Relaxed structures: R-3m RbLuO2(0001) on I41/amd YPO4(100)

4 cells of RbLuO2(0001) on 1 of YPO4(100), with [1-100] along [001]; the film is strained by +3.3% and +1.9% in the plane and −1.2% along its normal. The learned potential PET-MAD placed the film on the substrate, for up to three pairs of terminations. DFT then relaxed up to 6 Å on each side of the interface, with the rest of the substrate held and the rest of the film rigid, and the same atoms of each slab alone.

The interface (12 Lu, 72 O, 12 P, 12 Rb and 12 Y atoms), relaxed in r2SCAN+rVV10:
120
Lattice="6.0219 0 0 0 6.8611 0 0 0 53.76" pbc="T T F"
O 5.505 0 6.509
O 5.03 3.429 6.51
P 4.497 0 7.631
O 3.492 1.186 7.621
O 1.023 2.244 7.62
P 0.017 3.431 7.63
O 1.021 4.618 7.617
O 3.493 5.674 7.618
Y 1.41 0 7.751
Y 3.103 3.431 7.754
O 5.149 3.432 8.919
O 5.389 6.86 8.919
O 2.481 3.433 9.937
O 2.033 6.859 9.937
P 3.001 0 11.137
Y 6.004 0.001 11.134
O 3.956 1.206 11.139
O 0.559 2.226 11.139
P 1.514 3.431 11.139
Y 4.534 3.432 11.133
O 0.558 4.636 11.142
O 3.958 5.656 11.14
O 2.054 0 12.348
O 2.462 3.431 12.348
O 5.473 0 13.371
O 5.065 3.431 13.371
Y 1.505 0 14.575
P 4.516 0 14.575
O 3.56 1.204 14.575
O 0.956 2.227 14.575
P 0 3.431 14.575
Y 3.011 3.431 14.575
O 0.956 4.634 14.575
O 3.56 5.658 14.575
O 5.473 0 15.778
O 5.065 3.431 15.778
O 2.054 0 16.802
O 2.462 3.431 16.802
Y 0 0 18.006
P 3.011 0 18.006
O 3.967 1.204 18.006
O 0.549 2.227 18.006
P 1.505 3.431 18.006
Y 4.516 3.431 18.006
O 0.549 4.634 18.006
O 3.967 5.658 18.006
O 2.054 0 19.209
O 2.462 3.431 19.209
O 5.473 0 20.233
O 5.065 3.431 20.233
Y 1.519 0.002 21.443
P 4.524 0.002 21.443
O 3.566 1.208 21.443
O 0.948 2.226 21.447
Y 2.995 3.432 21.444
P 6.012 3.432 21.445
O 0.948 4.638 21.445
O 3.566 5.657 21.445
O 5.49 0.002 22.648
O 5.045 3.433 22.649
O 2.124 0.006 23.664
O 2.385 3.437 23.666
Y 0.074 0.007 24.848
P 3.025 0.007 24.938
P 1.483 3.438 24.939
Y 4.433 3.438 24.853
O 4.024 1.197 24.954
O 0.484 2.248 24.959
O 0.484 4.627 24.957
O 4.024 5.678 24.956
O 2.026 0.008 26.075
O 2.481 3.438 26.078
Rb 2.144 1.727 28.635
Rb 2.146 5.156 28.635
O 3.185 0.012 30.462
O 0.278 1.727 30.535
O 3.186 3.442 30.462
O 0.278 5.158 30.535
Lu 4.274 1.727 31.493
Lu 4.274 5.158 31.493
Lu 1.222 0.012 31.606
Lu 1.222 3.442 31.607
O 5.226 0.012 32.62
O 5.226 3.442 32.62
O 2.256 1.727 32.662
O 2.256 5.157 32.662
Rb 3.249 0.008 34.735
Rb 0.239 1.723 34.735
Rb 3.249 3.439 34.735
Rb 0.239 5.154 34.735
O 1.241 0.008 36.836
O 4.252 1.723 36.836
O 1.241 3.439 36.836
O 4.252 5.154 36.836
Lu 5.257 0.008 37.918
Lu 2.246 1.723 37.918
Lu 5.257 3.438 37.918
Lu 2.246 5.154 37.918
O 3.25 0.008 39.001
O 0.239 1.723 39.001
O 3.25 3.438 39.001
O 0.239 5.153 39.001
Rb 1.242 0.008 41.101
Rb 4.253 1.723 41.101
Rb 1.242 3.439 41.101
Rb 4.253 5.154 41.101
O 2.232 1.719 43.139
O 2.232 5.15 43.139
O 5.292 0.004 43.181
O 5.292 3.435 43.181
Lu 3.271 0.005 44.235
Lu 3.271 3.436 44.235
Lu 0.223 1.72 44.345
Lu 0.223 5.15 44.345
O 4.213 1.72 45.311
O 4.213 5.15 45.311
O 1.319 0.005 45.398
O 1.319 3.436 45.398
Rb 2.361 1.722 47.257
Rb 2.361 5.153 47.257

The strained slab of R-3m RbLuO2(0001) alone (12 Lu, 24 O and 12 Rb atoms), relaxed in r2SCAN+rVV10:
48
Lattice="6.0219 0 0 0 6.8611 0 0 0 32" pbc="T T F"
Rb 2.102 1.735 6.749
Rb 2.102 5.165 6.749
O 3.157 0.02 8.517
O 3.157 3.451 8.517
O 0.269 1.736 8.62
O 0.269 5.166 8.62
Lu 4.259 1.736 9.574
Lu 4.259 5.166 9.574
Lu 1.205 0.021 9.698
Lu 1.205 3.451 9.698
O 5.202 0.02 10.692
O 2.252 1.736 10.741
O 5.202 3.451 10.692
O 2.252 5.166 10.741
Rb 3.236 0.02 12.818
Rb 0.226 1.735 12.818
Rb 3.236 3.45 12.818
Rb 0.226 5.165 12.818
O 1.228 0.02 14.92
O 4.239 1.735 14.92
O 1.228 3.45 14.92
O 4.239 5.165 14.92
Lu 5.244 0.019 16.002
Lu 2.233 1.735 16.002
Lu 5.244 3.45 16.002
Lu 2.233 5.165 16.002
O 3.237 0.019 17.085
O 0.226 1.734 17.085
O 3.237 3.45 17.085
O 0.226 5.165 17.085
Rb 1.229 0.02 19.185
Rb 4.24 1.735 19.185
Rb 1.229 3.45 19.185
Rb 4.24 5.165 19.185
O 2.219 1.731 21.223
O 2.219 5.161 21.223
O 5.279 0.015 21.265
O 5.279 3.446 21.265
Lu 3.258 0.017 22.318
Lu 3.258 3.447 22.318
Lu 0.21 1.731 22.429
Lu 0.21 5.162 22.429
O 4.2 1.731 23.395
O 4.2 5.162 23.395
O 1.306 0.017 23.482
O 1.306 3.447 23.482
Rb 2.348 1.734 25.34
Rb 2.348 5.164 25.34
